Relaxed point defects in Li3TaO4 (C2/c)

Each is one defect in a periodic cell, named by the atoms that it adds and removes. Nearby atoms may have rearranged, and its site needn't be the most stable one. Unless it was free, the lattice is the bulk crystal's, which may come from another functional.

One O vacancy (Li48O63Ta16, charge +2), relaxed in r2SCAN:
127
Lattice="-4.2656 0 -8.2578 8.4813 -8.4954 -0.0086 -8.4813 -8.4954 0.0086" pbc="T T T"
Li -4.51 -16.191 -7.416
Ta -8.314 -7.279 -7.363
Li -2.129 -13.762 -7.308
O -4.25 -13.703 -7.317
O -4.242 -9.652 -7.299
Li -6.307 -9.504 -7.321
Li 2.133 -9.52 -7.283
O -8.505 -9.37 -7.318
O -0.006 -9.44 -7.324
O -8.497 -5.409 -7.269
O -0.005 -5.412 -7.273
Li -2.096 -5.26 -7.314
O -4.237 -5.16 -7.336
O -4.257 -1.142 -7.258
Li -8.693 -11.903 -7.21
Li -0.219 -11.874 -7.229
O -2.242 -11.688 -7.176
Ta -4.119 -11.528 -7.246
Li -4.413 -7.62 -7.235
O -6.461 -7.411 -7.196
Ta 0.119 -7.287 -7.228
O -2.236 -3.162 -7.157
Ta -4.114 -3.036 -7.234
Li -6.356 -13.805 -7.117
O -6.242 -11.691 -7.133
Li -10.653 -9.51 -7.137
Li -2.144 -9.544 -7.133
O -1.993 -7.448 -7.123
O 2.012 -7.446 -7.116
Li -6.347 -5.276 -7.131
O -6.248 -3.187 -7.122
O -10.49 -7.431 -7.049
O -4.376 -11.658 -5.266
Li -8.414 -9.616 -5.255
Li -0.072 -9.595 -5.264
O -0.125 -7.463 -5.251
Li -4.252 -5.297 -5.251
O -4.387 -3.19 -5.256
Li -4.212 -13.583 -5.209
Li -1.978 -11.814 -5.169
O 0.076 -11.682 -5.22
Ta -6.51 -11.543 -5.167
Ta 1.959 -11.547 -5.162
Li -6.168 -7.615 -5.164
O -8.506 -7.382 -5.201
O -4.154 -7.435 -5.219
Ta -2.278 -7.306 -5.154
Li -1.957 -3.453 -5.175
O 0.084 -3.169 -5.225
Ta -1.88 -15.786 -5.105
O -2.264 -13.953 -5.106
Li 0.038 -13.654 -5.094
O -6.394 -9.656 -5.123
O 2.105 -9.66 -5.099
Li -4.301 -9.511 -5.08
O -2.148 -9.442 -5.059
Li 1.853 -7.713 -5.099
O -2.139 -5.424 -5.109
Li -0.074 -5.251 -5.075
O -6.39 -5.173 -5.062
O 2.116 -5.173 -5.083
O -2.337 -0.775 -5.064
Li 4.158 -9.717 -5.019
O -2.187 -16.011 -3.187
O -6.344 -11.811 -3.203
O 2.125 -11.816 -3.196
Li -4.198 -11.724 -3.186
O -2.112 -7.573 -3.194
O 2.162 -7.342 -3.198
Li -4.208 -3.276 -3.166
O -2.134 -3.064 -3.201
O -4.337 -13.831 -3.072
Li -2.335 -13.623 -3.08
O -2.122 -11.592 -3.148
Ta -1.982 -9.711 -3.094
O -8.634 -9.519 -3.101
Li -6.495 -9.381 -3.114
Li 1.947 -9.393 -3.082
Li 0.014 -7.497 -3.144
O -6.335 -7.339 -3.141
Ta -6.216 -5.451 -3.088
Ta 2.256 -5.452 -3.122
Li -2.31 -5.134 -3.101
Ta -2.035 -1.201 -3.074
O 0.119 -13.816 -3.007
Li -0.004 -11.695 -3.005
O -4.132 -9.564 -2.989
O -0.107 -9.568 -3.033
O 4.339 -9.513 -2.995
Li -8.314 -7.524 -3.007
Li -4.244 -7.453 -3.033
O -4.34 -5.306 -3.047
O 0.134 -5.297 -3.014
Li -0.006 -3.193 -3.043
Li 4.257 -7.397 -2.815
Li -2.07 -7.445 -1.177
O -2.032 -13.82 -1.077
O 1.986 -13.811 -1.135
Li 2.106 -11.712 -1.125
O 2.203 -9.558 -1.079
O 6.231 -9.55 -1.149
O -6.267 -9.545 -1.085
O -2.273 -9.548 -1.125
Li 6.346 -7.427 -1.124
O -2.017 -5.295 -1.097
O 2 -5.304 -1.15
Li -4.056 -5.079 -1.052
Li 2.103 -3.211 -1.135
Li 0.18 -0.942 -1.067
O -0.019 -15.841 -1.013
Ta -0.152 -13.937 -1.036
O -4.271 -11.598 -0.962
O 4.225 -11.584 -0.993
Ta -4.39 -9.735 -1.036
Ta 4.071 -9.707 -1.011
Li 0.185 -9.355 -1.04
Li -6.434 -7.493 -0.982
O -4.241 -7.529 -0.98
O -0.01 -7.318 -0.993
Ta -0.136 -5.433 -1.043
Li 4.403 -5.117 -1.028
Li -2.179 -11.753 -0.939
O -0.017 -11.829 -0.943
O 4.24 -7.564 -0.92
Li 2.05 -7.482 -0.927
O -0.008 -3.285 -0.945
Li -2.177 -3.248 -0.916

One Ta vacancy (Li48O64Ta15, charge -5), loosely relaxed in r2SCAN:
127
Lattice="-4.2656 0 -8.2578 8.4813 -8.4954 -0.0086 -8.4813 -8.4954 0.0086" pbc="T T T"
O -4.183 -13.682 -7.354
Li -2.092 -13.732 -7.263
O -4.203 -9.654 -7.323
Li 2.136 -9.485 -7.288
O -8.508 -9.416 -7.317
O -0.006 -9.436 -7.342
Li -4.411 -7.619 -7.262
Ta 0.097 -7.273 -7.254
O -8.481 -5.408 -7.271
O -0.056 -5.415 -7.334
Li -6.3 -5.299 -7.259
Li -2.151 -5.278 -7.295
O -4.288 -5.124 -7.276
O -4.273 -1.165 -7.256
Li -4.508 -16.112 -7.193
Li -6.394 -13.74 -7.199
Li -8.698 -11.923 -7.212
Li -0.214 -11.855 -7.23
O -6.192 -11.653 -7.21
O -2.236 -11.688 -7.174
Ta -4.155 -11.54 -7.24
Li -6.336 -9.578 -7.24
Li -2.132 -9.556 -7.161
O -6.47 -7.441 -7.172
O 1.973 -7.421 -7.213
Ta -8.344 -7.294 -7.205
Ta -4.103 -3.08 -7.223
Li -10.642 -9.527 -7.081
O -2.023 -7.483 -7.092
O -10.472 -7.432 -7.085
O -6.275 -3.184 -7.128
O -2.233 -3.153 -7.091
O -4.351 -11.66 -5.275
Li -8.398 -9.604 -5.271
O -8.591 -7.45 -5.252
O -0.159 -7.426 -5.269
Li -4.271 -5.307 -5.287
O 2.077 -5.111 -5.287
O 0.074 -11.707 -5.212
Ta 1.964 -11.562 -5.178
O -6.375 -9.69 -5.211
O 2.06 -9.702 -5.152
Li 0.015 -9.511 -5.225
Li -6.191 -7.722 -5.175
O -4.167 -7.454 -5.218
O 4.315 -7.383 -5.247
O -4.413 -3.208 -5.243
O 0.072 -3.189 -5.227
Ta -2.31 -15.738 -5.112
O -2.03 -13.886 -5.137
Li -0.044 -13.755 -5.071
Li -2.016 -11.888 -5.149
Ta -6.501 -11.711 -5.061
Li -4.364 -9.558 -5.06
Ta -2.279 -7.299 -5.142
O -2.195 -5.422 -5.122
O -6.381 -5.211 -5.059
Li -1.884 -3.453 -5.144
O -2.158 -0.895 -5.066
O -2.14 -9.442 -5.04
Li 4.06 -9.387 -5.034
Li -4.471 -13.775 -4.872
Li 2.199 -7.132 -4.926
Li 0.121 -5.301 -4.923
O -2.013 -16.069 -3.196
O 2.135 -11.844 -3.205
O -6.388 -11.542 -3.2
Li -6.525 -9.538 -3.171
Li 1.925 -9.325 -3.153
O -2.15 -7.572 -3.181
Li -8.401 -7.538 -3.192
O -6.33 -7.353 -3.162
Li 0.258 -7.382 -3.213
Li -4.151 -3.249 -3.21
O -2.104 -3.086 -3.173
O -4.123 -13.76 -3.063
Li -4.305 -11.948 -3.131
O -2.08 -11.575 -3.123
Ta -1.982 -9.702 -3.069
O 2.066 -7.548 -3.144
Ta -6.198 -5.467 -3.099
Ta -1.974 -1.198 -3.117
O 0.167 -13.819 -3.001
Li -2.347 -13.586 -3.044
Li 0.004 -11.693 -2.988
O -8.573 -9.567 -3.042
O -0.111 -9.606 -3.027
O 4.39 -9.642 -3.023
O -4.132 -9.519 -2.977
Li -4.23 -7.464 -2.987
Li 3.802 -7.002 -3.033
O -4.317 -5.323 -3.04
O -0.15 -5.26 -3.012
Li -2.144 -5.142 -3.017
Li 0.035 -3.226 -3.038
Li 2.1 -7.281 -1.322
Li 3.935 -5.176 -1.279
Li 2.115 -3.381 -1.32
O 6.236 -9.52 -1.158
Li 6.26 -7.376 -1.211
Ta 0.028 -5.446 -1.158
O 2.039 -13.823 -1.138
Li 2.132 -11.713 -1.099
O 2.22 -9.662 -1.076
Ta 4.081 -9.682 -1.078
O -6.286 -9.503 -1.052
O -2.287 -9.547 -1.118
Li 0.281 -9.28 -1.059
Li -2.064 -7.357 -1.093
O 0.031 -15.851 -0.97
Ta -0.109 -13.963 -1.02
O -1.961 -13.825 -1.049
O 0.043 -11.846 -0.966
O -4.317 -11.574 -0.951
O 4.259 -11.581 -0.972
Ta -4.421 -9.703 -1.02
O -0.033 -7.337 -0.977
O -1.996 -5.287 -1
Li -3.973 -5.117 -1.024
Li 0.184 -0.907 -1.023
Li -2.26 -11.821 -0.943
O 4.193 -7.582 -0.947
Li -6.405 -7.499 -0.915
O -4.265 -7.548 -0.918
O 1.917 -5.287 -0.942
Li -2.142 -3.297 -0.931
O -0.005 -3.258 -0.927

One Ta vacancy (Li48O64Ta15, charge -4, atomic moments summing to 0.8 μB), loosely relaxed in r2SCAN:
127
Lattice="-4.2656 0 -8.2578 8.4813 -8.4954 -0.0086 -8.4813 -8.4954 0.0086" pbc="T T T"
O -4.204 -13.685 -7.349
Li -2.099 -13.731 -7.286
O -4.205 -9.649 -7.317
Li 2.147 -9.484 -7.283
O -8.507 -9.419 -7.321
O -0.007 -9.43 -7.332
Li -4.414 -7.61 -7.261
O -8.492 -5.407 -7.271
O -0.049 -5.412 -7.33
Li -6.3 -5.296 -7.255
Li -2.153 -5.269 -7.281
O -4.289 -5.12 -7.271
O -4.271 -1.162 -7.258
Li -4.494 -16.117 -7.207
Li -6.402 -13.729 -7.202
Li -8.695 -11.915 -7.209
Li -0.216 -11.863 -7.227
O -6.197 -11.656 -7.203
O -2.239 -11.688 -7.18
Ta -4.157 -11.539 -7.238
Li -6.337 -9.579 -7.23
Li -2.139 -9.551 -7.151
O -6.47 -7.44 -7.171
O 1.984 -7.421 -7.202
Ta -8.34 -7.291 -7.219
Ta 0.109 -7.266 -7.241
Ta -4.102 -3.076 -7.222
Li -10.637 -9.542 -7.099
O -2.011 -7.479 -7.096
O -10.48 -7.432 -7.103
O -6.276 -3.167 -7.123
O -2.233 -3.152 -7.097
O -4.346 -11.68 -5.27
Li -8.4 -9.611 -5.271
O -8.609 -7.446 -5.258
O -0.148 -7.424 -5.262
Li -4.27 -5.303 -5.278
O 2.087 -5.116 -5.284
Li -2.019 -11.87 -5.159
O 0.067 -11.699 -5.209
Ta 1.958 -11.555 -5.174
O -6.375 -9.697 -5.205
Li 0.006 -9.51 -5.224
Li -6.184 -7.728 -5.174
O -4.161 -7.455 -5.219
O 4.318 -7.399 -5.246
O -4.416 -3.193 -5.239
O 0.073 -3.197 -5.217
Ta -2.299 -15.758 -5.144
O -2.086 -13.891 -5.108
Li -0.058 -13.752 -5.075
Ta -6.502 -11.712 -5.059
O 2.06 -9.685 -5.109
Li -4.364 -9.558 -5.061
Li 4.084 -9.424 -5.07
Ta -2.28 -7.291 -5.141
O -2.189 -5.421 -5.117
O -6.387 -5.194 -5.064
Li -1.891 -3.442 -5.142
O -2.159 -0.9 -5.068
Li -4.439 -13.785 -4.977
O -2.134 -9.439 -5.042
Li 2.248 -7.11 -5.003
Li 0.103 -5.288 -4.932
O -2.067 -16.058 -3.201
O 2.128 -11.832 -3.193
O -6.376 -11.558 -3.196
Li -6.526 -9.536 -3.171
O -2.144 -7.578 -3.183
Li -8.407 -7.526 -3.192
O -6.336 -7.351 -3.165
Li 0.222 -7.353 -3.208
Li -4.166 -3.251 -3.205
O -2.121 -3.079 -3.167
O -4.216 -13.825 -3.064
Li -2.321 -13.616 -3.063
Li -4.336 -11.914 -3.132
O -2.106 -11.586 -3.126
Ta -1.984 -9.706 -3.068
Li 1.948 -9.353 -3.129
O 2.138 -7.458 -3.141
Ta -6.198 -5.468 -3.109
Ta -1.977 -1.199 -3.115
O 0.154 -13.817 -3.008
Li 0.005 -11.699 -2.993
O -8.583 -9.551 -3.043
O -0.104 -9.578 -3.028
O 4.375 -9.589 -3.015
O -4.122 -9.524 -2.982
Li -4.232 -7.463 -2.992
Li 4.002 -7.203 -3.026
O -4.323 -5.321 -3.038
O -0.134 -5.274 -3.01
Li -2.148 -5.142 -3.017
Li 0.038 -3.232 -3.037
Li 2.1 -3.359 -1.299
O 6.226 -9.523 -1.153
Li 6.292 -7.399 -1.177
Li 2.118 -7.291 -1.224
Li 3.909 -5.193 -1.207
O -1.982 -13.824 -1.087
O 2.018 -13.819 -1.145
Li 2.121 -11.705 -1.103
Ta 4.091 -9.688 -1.054
O -2.276 -9.553 -1.116
O 2.222 -9.608 -1.102
O -6.281 -9.513 -1.059
Li -2.061 -7.362 -1.099
Ta 0.022 -5.433 -1.147
O 0.011 -15.846 -0.979
Ta -0.123 -13.961 -1.023
O 0.031 -11.837 -0.965
O -4.309 -11.587 -0.968
O 4.245 -11.578 -0.977
Ta -4.414 -9.708 -1.027
Li 0.251 -9.29 -1.045
O -0.011 -7.335 -0.992
O -1.99 -5.29 -1
Li -3.97 -5.119 -1.027
Li 0.183 -0.908 -1.025
Li -2.252 -11.809 -0.938
O -4.262 -7.553 -0.924
O 4.208 -7.575 -0.939
Li -6.411 -7.501 -0.93
O 1.919 -5.292 -0.937
Li -2.137 -3.297 -0.931
O -0.003 -3.256 -0.929

One interstitial O atom (Li48O65Ta16, charge -1, atomic moments summing to 0.9 μB), loosely relaxed in r2SCAN:
129
Lattice="-4.2656 0 -8.2578 8.4813 -8.4954 -0.0086 -8.4813 -8.4954 0.0086" pbc="T T T"
O -8.075 -5.355 -7.67
Li -2.237 -13.59 -7.502
O -4.23 -13.652 -7.338
O -4.272 -9.622 -7.284
Li 2.176 -9.484 -7.34
O -8.481 -9.449 -7.326
Li -6.404 -9.442 -7.295
O -0.002 -9.41 -7.328
O -0.008 -5.402 -7.265
O -4.277 -5.183 -7.32
Li -2.084 -5.249 -7.296
O -4.248 -1.171 -7.297
Li -4.292 -16.164 -7.225
Li -6.39 -13.781 -7.158
Li -0.174 -11.985 -7.244
Li -8.679 -11.845 -7.219
O -2.261 -11.633 -7.19
Ta -4.147 -11.492 -7.225
O -10.534 -7.626 -7.154
Li -4.522 -7.628 -7.204
O 2.018 -7.421 -7.173
Ta 0.141 -7.296 -7.219
Ta -8.444 -7.156 -7.199
O -2.235 -3.194 -7.167
Ta -4.118 -3.044 -7.234
O -6.265 -11.694 -7.125
Li -10.602 -9.554 -7.079
Li -2.121 -9.543 -7.136
O -6.543 -7.454 -7.13
O -2.004 -7.434 -7.131
Li -6.281 -5.372 -7.064
O -6.233 -3.157 -7.117
O -1.078 -14.088 -6.197
Li -4.361 -13.869 -5.319
O -4.408 -11.651 -5.265
Li -8.52 -9.555 -5.296
Li -0.039 -9.543 -5.256
O 4.382 -7.455 -5.26
O -0.156 -7.433 -5.259
O -4.375 -3.197 -5.257
Ta -2.197 -15.652 -5.183
O 0.101 -11.633 -5.201
Ta 1.989 -11.492 -5.166
Li -6.35 -7.668 -5.158
O -8.59 -7.627 -5.22
Li 2.362 -7.629 -5.187
O -4.177 -7.422 -5.218
Ta -2.299 -7.296 -5.171
Li -4.25 -5.285 -5.225
Li -1.961 -3.348 -5.164
O 0.076 -3.195 -5.224
Li -1.984 -11.985 -5.148
Ta -6.523 -11.539 -5.149
O -6.393 -9.666 -5.086
O 2.112 -9.621 -5.108
Li -4.335 -9.484 -5.051
O -2.156 -9.41 -5.064
Li 4.245 -9.442 -5.096
O -2.151 -5.402 -5.127
Li -0.075 -5.25 -5.096
O 2.118 -5.183 -5.071
O -2.16 -0.953 -5.057
O -6.41 -5.156 -5.046
Li 0.078 -13.59 -4.89
O -2.567 -13.85 -4.716
O -2.072 -16.072 -3.208
O -6.369 -11.811 -3.19
O 2.14 -11.788 -3.199
Li -4.213 -11.724 -3.173
Li -8.438 -7.54 -3.185
O -2.126 -7.546 -3.204
Li 0.035 -7.49 -3.212
O 2.129 -7.336 -3.167
Li -2.239 -5.098 -3.153
Li -4.181 -3.201 -3.2
O -2.118 -3.079 -3.158
O -2.116 -11.558 -3.111
Ta -2.007 -9.679 -3.094
Li -6.553 -9.393 -3.083
Li 1.947 -9.331 -3.097
O -6.363 -7.321 -3.138
Ta 2.243 -5.457 -3.098
Ta -6.21 -5.438 -3.087
O -4.333 -5.304 -3.082
Ta -1.982 -1.18 -3.136
O 0.127 -13.764 -2.99
Li 0 -11.635 -2.983
O -8.58 -9.587 -3.008
O -4.121 -9.535 -2.993
O -0.112 -9.538 -3.044
O 4.364 -9.523 -3.004
Li -4.254 -7.463 -3.01
Li 4.291 -7.42 -3.048
O 0.137 -5.304 -3.015
Li -0.013 -3.184 -3.002
O -4.393 -13.791 -2.911
Li -2.431 -13.545 -2.924
O -1.982 -5.295 -1.215
Li -3.944 -5.048 -1.203
O 1.98 -13.763 -1.145
Li 2.107 -11.635 -1.15
O -6.276 -9.588 -1.109
O -2.257 -9.523 -1.129
O 2.219 -9.538 -1.09
O 6.228 -9.535 -1.141
Li 6.36 -7.462 -1.123
Li -2.185 -7.42 -1.087
O 1.969 -5.304 -1.119
Li 2.119 -3.183 -1.132
O -0.012 -15.816 -0.987
Ta -0.165 -13.933 -1.039
O -2.041 -13.8 -1.044
O -4.257 -11.575 -0.967
O 4.224 -11.557 -1.022
Ta -4.394 -9.677 -0.99
Ta 4.114 -9.68 -1.04
Li 0.158 -9.331 -1.036
O -0.024 -7.337 -0.965
Ta -0.136 -5.457 -1.035
Li 4.347 -5.099 -0.981
Li -2.161 -3.227 -0.953
Li 0.178 -0.898 -1.042
O -0.034 -11.788 -0.934
Li -2.193 -11.697 -0.925
O -4.304 -7.578 -0.917
Li -6.419 -7.541 -0.932
Li 2.071 -7.49 -0.921
O 4.233 -7.547 -0.929
O -0.006 -3.315 -0.934

One interstitial Ta atom (Li48O64Ta17, charge +5), loosely relaxed in r2SCAN:
129
Lattice="-4.2656 0 -8.2578 8.4813 -8.4954 -0.0086 -8.4813 -8.4954 0.0086" pbc="T T T"
Li -2.085 -13.721 -7.264
O -4.297 -13.595 -7.28
Ta -4.068 -11.515 -7.253
O -8.537 -9.665 -7.285
Li -6.312 -9.457 -7.324
O 0.015 -9.285 -7.288
Li -2.229 -5.333 -7.251
O -0.062 -5.196 -7.27
O -4.212 -5.133 -7.286
Li -4.365 -16.099 -7.157
Li -0.171 -11.845 -7.201
O -2.229 -11.614 -7.156
O -4.3 -9.648 -7.237
Li 2.143 -9.497 -7.236
Li -4.475 -7.614 -7.189
Ta 0.116 -7.291 -7.201
O -8.46 -5.381 -7.231
Ta -4.2 -3.016 -7.208
O -4.192 -1.142 -7.245
Li -6.302 -13.791 -7.054
Ta -8.615 -11.707 -7.149
O -6.534 -11.667 -7.084
Li -2.141 -9.465 -7.122
Li -10.667 -9.435 -7.087
O -6.517 -7.462 -7.148
O -10.468 -7.44 -7.074
O -1.993 -7.352 -7.106
O 1.997 -7.335 -7.147
Ta -8.379 -7.223 -7.138
Li -6.351 -5.275 -7.103
O -2.098 -3.171 -7.111
O -6.178 -3.138 -7.104
O -4.449 -11.664 -5.257
O -0.13 -7.336 -5.251
Li -4.261 -13.79 -5.208
Li -1.867 -11.766 -5.175
O 0.12 -11.629 -5.225
Li 0.012 -9.513 -5.232
Li 2.227 -7.621 -5.178
O -8.611 -7.42 -5.21
O -4.162 -7.394 -5.189
O 4.32 -7.397 -5.193
Li -4.28 -5.282 -5.21
O -4.323 -3.163 -5.232
O 0.06 -3.138 -5.216
Ta -2.281 -15.747 -5.103
O -2.126 -13.864 -5.102
Li 0.002 -13.695 -5.07
Ta 1.99 -11.505 -5.088
O 2.118 -9.624 -5.107
Li 4.208 -9.51 -5.096
Li -8.48 -9.426 -5.062
Li -4.292 -9.417 -5.098
O -2.119 -9.377 -5.06
Li -6.196 -7.57 -5.127
Ta -2.288 -7.249 -5.128
O -2.163 -5.371 -5.056
Ta -6.383 -11.475 -4.994
O -6.407 -9.615 -5.046
O -6.369 -5.133 -5.021
O 2.055 -5.118 -5.023
Li -2.251 -3.401 -4.989
O -2.143 -0.886 -5.008
Li -0.125 -5.28 -4.912
Li 3.964 -7.681 -3.278
Li -1.834 -13.4 -3.23
Li -4.047 -11.83 -3.192
O 2.135 -11.752 -3.152
O -2.084 -11.53 -3.161
O -2.134 -7.542 -3.162
O 2.077 -7.349 -3.156
O -2.121 -16.011 -3.143
O -6.395 -11.767 -3.118
Ta -1.939 -9.642 -3.099
Li 1.905 -9.381 -3.058
Li -6.608 -9.259 -3.066
Li 0.033 -7.478 -3.133
Li -8.428 -7.444 -3.127
O -6.348 -7.291 -3.1
Li -4.246 -7.341 -3.073
Ta 2.192 -5.482 -3.092
Ta -6.219 -5.417 -3.05
Li -4.198 -3.214 -3.107
O -2.119 -3.053 -3.074
Ta -1.982 -1.173 -3.056
O -4.397 -13.798 -2.991
O 0.118 -13.746 -2.969
O -4.153 -9.564 -3.037
O -8.588 -9.524 -3.006
O -0.08 -9.525 -3.018
O 4.352 -9.534 -2.969
O -4.344 -5.278 -2.977
O 0.112 -5.273 -2.955
Li -2.325 -5.128 -3.02
Li 0.066 -11.6 -2.945
Li -0.063 -3.177 -2.928
Li -3.159 -14.868 -2.084
Ta -4.41 -9.545 -1.153
Li 1.997 -3.109 -1.199
O -2.005 -13.783 -1.126
O 1.974 -13.752 -1.085
Li -2.125 -11.734 -1.065
Li 2.156 -11.654 -1.103
O -6.279 -9.55 -1.086
O -2.303 -9.543 -1.139
O 6.23 -9.515 -1.085
Li -2.113 -7.426 -1.065
O 1.997 -5.276 -1.11
Ta -0.125 -13.927 -0.993
Ta 4.102 -9.648 -1.024
O 2.227 -9.5 -1.029
Li 0.192 -9.318 -0.995
Ta -0.152 -5.437 -0.985
O -2.024 -5.278 -1.013
Li 3.961 -5.055 -1.005
Li -4.049 -5.037 -0.998
Li 0.211 -0.883 -1.014
O 0.019 -15.803 -0.907
O -0.04 -11.76 -0.905
O -4.275 -11.572 -0.88
O 4.224 -11.516 -0.911
O -4.288 -7.606 -0.863
Li 2.04 -7.471 -0.903
Li -6.444 -7.438 -0.897
O 4.24 -7.446 -0.921
O -0.029 -7.311 -0.935
O 0.027 -3.274 -0.896
Li -2.188 -3.2 -0.937
Li 6.611 -7.651 -0.816

One interstitial Ta atom (Li48O64Ta17, charge +4, atomic moments summing to 0.8 μB), loosely relaxed in r2SCAN:
129
Lattice="-4.2656 0 -8.2578 8.4813 -8.4954 -0.0086 -8.4813 -8.4954 0.0086" pbc="T T T"
Li -2.093 -13.717 -7.264
O -4.283 -13.612 -7.283
O -8.517 -9.562 -7.302
Li -6.309 -9.44 -7.324
O 0.01 -9.306 -7.293
O -0.034 -5.269 -7.267
O -4.23 -5.152 -7.288
Li -4.385 -16.104 -7.154
Li -0.186 -11.851 -7.2
O -2.255 -11.622 -7.154
Ta -4.109 -11.51 -7.246
O -4.29 -9.636 -7.239
Li 2.148 -9.5 -7.234
Li -4.464 -7.595 -7.19
Ta 0.117 -7.255 -7.205
O -8.472 -5.394 -7.234
Li -2.215 -5.313 -7.25
Ta -4.151 -3.016 -7.202
O -4.218 -1.131 -7.247
Ta -8.591 -11.698 -7.147
O -6.421 -11.67 -7.073
Li -2.145 -9.479 -7.122
Li -10.675 -9.443 -7.096
O -10.482 -7.431 -7.073
O -6.507 -7.442 -7.148
O -2.006 -7.369 -7.107
O 2.01 -7.362 -7.144
Ta -8.376 -7.25 -7.144
Li -6.359 -5.272 -7.107
O -2.166 -3.152 -7.111
O -6.192 -3.15 -7.097
Li -6.302 -13.804 -7.047
Li -4.252 -13.781 -5.204
Li -1.891 -11.762 -5.178
O -4.425 -11.66 -5.235
O 0.111 -11.636 -5.223
Li 0.007 -9.51 -5.247
Li 2.221 -7.627 -5.18
O -8.615 -7.42 -5.212
O -4.161 -7.394 -5.185
O 4.316 -7.399 -5.186
O -0.13 -7.348 -5.248
Li -4.281 -5.281 -5.217
O -4.332 -3.166 -5.227
O 0.078 -3.162 -5.21
Ta -2.284 -15.749 -5.109
O -2.129 -13.865 -5.095
Li -0.007 -13.699 -5.08
Ta 1.984 -11.51 -5.115
O 2.113 -9.629 -5.097
Li 4.2 -9.513 -5.1
Li -8.482 -9.423 -5.07
Li -4.285 -9.414 -5.088
O -2.126 -9.384 -5.055
Li -6.193 -7.56 -5.126
Ta -2.282 -7.255 -5.139
O -2.163 -5.373 -5.063
Ta -6.372 -11.472 -5.009
O -6.404 -9.609 -5.041
O -6.376 -5.141 -5.023
O 2.074 -5.125 -5.018
Li -2.238 -3.397 -5.006
O -2.145 -0.887 -5.012
Li -0.116 -5.278 -4.924
Li 3.96 -7.689 -3.273
Li -1.838 -13.399 -3.225
Li -4.066 -11.812 -3.174
O 2.131 -11.76 -3.16
O -2.088 -11.529 -3.152
O -2.126 -7.539 -3.167
O 2.079 -7.347 -3.153
O -2.119 -16.014 -3.145
O -6.376 -11.771 -3.119
Ta -1.943 -9.639 -3.094
Li 1.907 -9.394 -3.058
Li -6.609 -9.259 -3.064
Li 0.036 -7.477 -3.137
Li -8.435 -7.443 -3.127
O -6.353 -7.287 -3.103
Li -4.244 -7.341 -3.068
Ta 2.198 -5.48 -3.09
Ta -6.223 -5.41 -3.056
Li -4.209 -3.21 -3.109
O -2.12 -3.057 -3.084
Ta -1.989 -1.178 -3.056
O -4.389 -13.797 -2.978
O 0.115 -13.747 -2.97
Li 0.068 -11.605 -2.954
O -4.146 -9.55 -3.026
O -8.591 -9.526 -3.011
O -0.081 -9.526 -3.017
O 4.355 -9.538 -2.965
O -4.347 -5.279 -2.982
O 0.119 -5.269 -2.959
Li -2.327 -5.121 -3.028
Li -0.057 -3.179 -2.944
Li -3.157 -14.878 -2.081
Li 1.999 -3.102 -1.193
O -2.006 -13.786 -1.127
O 1.971 -13.753 -1.089
Li -2.124 -11.737 -1.054
Li 2.145 -11.654 -1.093
O -6.283 -9.536 -1.088
Ta -4.41 -9.524 -1.132
O -2.291 -9.529 -1.137
O 6.233 -9.525 -1.088
Li -2.109 -7.415 -1.076
O 1.998 -5.275 -1.105
Ta -0.125 -13.931 -0.99
Ta 4.1 -9.652 -1.001
O 2.224 -9.507 -1.035
Li 0.192 -9.312 -0.995
Ta -0.152 -5.429 -0.982
O -2.027 -5.28 -1.026
Li -4.05 -5.049 -0.995
Li 3.966 -5.047 -0.99
Li 0.199 -0.886 -1.008
O 0.015 -15.809 -0.916
O -0.043 -11.765 -0.906
O -4.272 -11.551 -0.875
O 4.219 -11.526 -0.911
O -4.287 -7.575 -0.883
Li 2.04 -7.472 -0.899
O 4.244 -7.462 -0.927
Li -6.449 -7.436 -0.899
O -0.027 -7.307 -0.944
O 0.018 -3.277 -0.9
Li -2.179 -3.199 -0.916
Li 6.608 -7.661 -0.803
